Relaxed crystal structures

BaTi4(PO4)6 (R-3), relaxed in HSE06:
{"group": "R-3", "cell": {"a": 8.348, "c": 23.124}, "sites": [["Ba", "3a", 0, 0, 0], ["Ti", "6c", 0, 0, 0.1516], ["Ti", "6c", 0, 0, 0.3531], ["P", "18f", 0.0002, 0.2828, 0.749], ["O", "18f", -0.0028, 0.1822, 0.0958], ["O", "18f", 0.0355, 0.8339, 0.1965], ["O", "18f", 0.0561, 0.2104, 0.3986], ["O", "18f", 0.0707, 0.2162, 0.6986]]}
